Relaxed crystal structures

AgMg2GaSe4 (I-42m), relaxed in HSE06:
{"group": "I-42m", "cell": {"a": 6.021, "c": 11.371}, "sites": [["Ag", "2a", 0, 0, 0], ["Mg", "4d", 0, 0.5, 0.25], ["Ga", "2b", 0, 0, 0.5], ["Se", "8i", 0.2313, 0.2313, 0.3766]]}
